Relaxed structures: R-3m MoB2(10-14) on P63/mmc WB2(0001)

2 cells of MoB2(10-14) on 6 of WB2(0001), with [1-210] along [11-20]; the film is strained by +0.3% and −0.1% in the plane and +0.1% along its normal. The learned potential PET-MAD placed the film on the substrate, for up to three pairs of terminations. DFT then relaxed up to 6 Å on each side of the interface, with the rest of the substrate held and the rest of the film rigid, and the same atoms of each slab alone.

The interface (88 B, 20 Mo and 24 W atoms), relaxed in r2SCAN+rVV10:
132
Lattice="3.0059 0 0 0 15.6189 0 0 0 38.4" pbc="T T F"
B 0.001 1.734 7.073
B 1.505 2.602 7.086
B 1.504 4.337 7.073
B 0.002 5.205 7.086
B 0.001 6.94 7.073
B 1.505 7.808 7.086
B 1.504 9.543 7.073
B 0.002 10.411 7.086
B 0.001 12.146 7.073
B 1.505 13.014 7.086
B 1.504 14.749 7.073
B 0.002 15.617 7.086
W 1.506 0.869 8.652
W 0.003 3.472 8.652
W 1.506 6.075 8.652
W 0.003 8.678 8.652
W 1.506 11.281 8.652
W 0.003 13.884 8.652
B 0 1.735 10.24
B 1.503 4.338 10.24
B 0 6.941 10.24
B 1.503 9.544 10.24
B 0 12.147 10.24
B 1.503 14.75 10.24
B 1.503 0.865 10.891
B 0 3.468 10.891
B 1.503 6.071 10.891
B 0 8.674 10.891
B 1.503 11.277 10.891
B 0 13.881 10.891
W 0 1.735 12.451
W 1.503 4.339 12.451
W 0 6.942 12.451
W 1.503 9.545 12.451
W 0 12.148 12.451
W 1.503 14.751 12.451
B 0 0 14.044
B 1.503 0.868 14.044
B 1.503 2.603 14.044
B 0 3.471 14.044
B 0 5.206 14.044
B 1.503 6.074 14.044
B 1.503 7.809 14.044
B 0 8.677 14.044
B 0 10.413 14.044
B 1.503 11.28 14.044
B 1.503 13.016 14.044
B 0 13.883 14.044
W 2.945 1.76 15.609
W 0.046 6.924 15.63
W 1.563 9.569 15.609
W 1.457 14.733 15.63
W 1.464 4.345 15.679
W 0.039 12.154 15.679
B 1.371 0.864 17.156
B 0.131 8.674 17.156
B 2.898 3.486 17.277
B 1.581 6.064 17.256
B 1.61 11.296 17.277
B 2.927 13.873 17.256
B 2.803 1.77 17.824
B 1.705 9.58 17.824
B 1.403 4.36 17.923
B 0.124 6.942 17.857
B 0.099 12.169 17.923
B 1.378 14.751 17.857
W 1.179 0.839 19.284
W 0.323 8.648 19.285
W 2.695 3.407 19.518
W 1.749 6.105 19.485
W 1.813 11.216 19.518
W 2.759 13.914 19.485
B 0.489 6.965 21.088
B 1.012 14.774 21.088
B 0.994 2.591 21.166
B 0.508 10.401 21.166
Mo 2.513 0.899 21.416
Mo 1.995 8.708 21.416
B 2.083 6.518 21.939
B 2.424 14.328 21.939
Mo 0.758 4.71 21.998
Mo 0.743 12.52 21.998
B 2.386 2.918 22.185
B 2.12 10.727 22.185
B 2.331 1.585 23.516
B 2.21 5.72 23.506
Mo 0.641 7.544 23.524
B 2.176 9.395 23.516
B 2.297 13.53 23.506
Mo 0.86 15.354 23.524
B 0.717 5.37 24.318
B 0.784 13.18 24.318
Mo 2.262 3.583 24.431
Mo 2.245 11.393 24.431
B 0.808 1.735 24.521
B 0.693 9.545 24.521
B 0.768 0.391 25.762
Mo 2.233 6.394 25.815
B 0.733 8.201 25.762
Mo 2.274 14.203 25.815
B 0.746 4.577 25.895
B 0.755 12.386 25.895
Mo 0.75 2.382 26.746
B 2.253 4.213 26.692
Mo 0.75 10.191 26.746
B 2.253 12.023 26.692
B 2.254 0.571 26.815
B 2.254 8.38 26.815
Mo 0.751 5.2 28.142
B 2.254 7.008 28.077
Mo 0.751 13.009 28.142
B 2.254 14.817 28.077
B 2.253 3.365 28.232
B 2.253 11.175 28.232
B 0.75 3.007 29.037
B 0.75 10.816 29.037
Mo 2.254 1.199 29.07
B 0.75 7.217 29.124
Mo 2.254 9.009 29.07
B 0.75 15.027 29.124
Mo 2.254 4.04 30.401
Mo 2.254 11.849 30.401
B 0.75 5.792 30.533
B 0.75 13.602 30.533
B 0.749 2.349 30.786
B 0.749 10.159 30.786
B 2.253 6.229 31.182
B 2.253 14.038 31.182
Mo 0.75 0.125 31.254
B 2.252 1.838 31.346
Mo 0.75 7.935 31.254
B 2.252 9.647 31.346

The strained slab of R-3m MoB2(10-14) alone (40 B and 20 Mo atoms), relaxed in r2SCAN+rVV10:
60
Lattice="3.0059 0 0 0 15.6189 0 0 0 24" pbc="T T F"
B 0.751 6.978 6.92
B 0.751 14.787 6.92
Mo 2.254 0.895 7.038
Mo 2.254 8.705 7.038
B 0.751 2.58 7.082
B 0.751 10.389 7.082
B 2.254 6.445 7.434
B 2.254 14.255 7.434
B 2.254 3.003 7.761
B 2.254 10.813 7.761
Mo 0.751 4.783 7.881
Mo 0.751 12.592 7.881
B 2.254 1.574 9.153
B 2.254 5.794 9.243
Mo 0.751 7.577 9.226
B 2.254 9.384 9.153
B 2.254 13.603 9.243
Mo 0.751 15.387 9.226
B 0.751 5.403 10.046
B 0.751 13.212 10.046
B 0.751 1.764 10.203
Mo 2.254 3.581 10.164
B 0.751 9.573 10.203
Mo 2.254 11.391 10.164
B 0.752 0.412 11.46
Mo 2.255 6.41 11.531
B 0.752 8.222 11.46
Mo 2.255 14.219 11.531
B 0.751 4.6 11.609
B 0.751 12.409 11.609
B 2.254 4.225 12.404
B 2.254 12.034 12.404
B 2.255 0.582 12.526
Mo 0.751 2.393 12.457
B 2.255 8.392 12.526
Mo 0.751 10.202 12.457
B 2.255 7.019 13.788
B 2.255 14.828 13.788
B 2.254 3.376 13.943
Mo 0.752 5.211 13.853
B 2.254 11.186 13.943
Mo 0.752 13.02 13.853
B 0.75 3.018 14.748
B 0.75 10.827 14.748
Mo 2.255 1.21 14.781
B 0.75 7.228 14.835
Mo 2.255 9.02 14.781
B 0.75 15.038 14.835
Mo 2.255 4.051 16.113
Mo 2.255 11.86 16.113
B 0.751 5.803 16.244
B 0.751 13.613 16.244
B 0.75 2.361 16.497
B 0.75 10.17 16.497
B 2.254 6.24 16.893
B 2.254 14.049 16.893
Mo 0.751 0.136 16.965
Mo 0.751 7.946 16.965
B 2.253 1.849 17.058
B 2.253 9.658 17.058
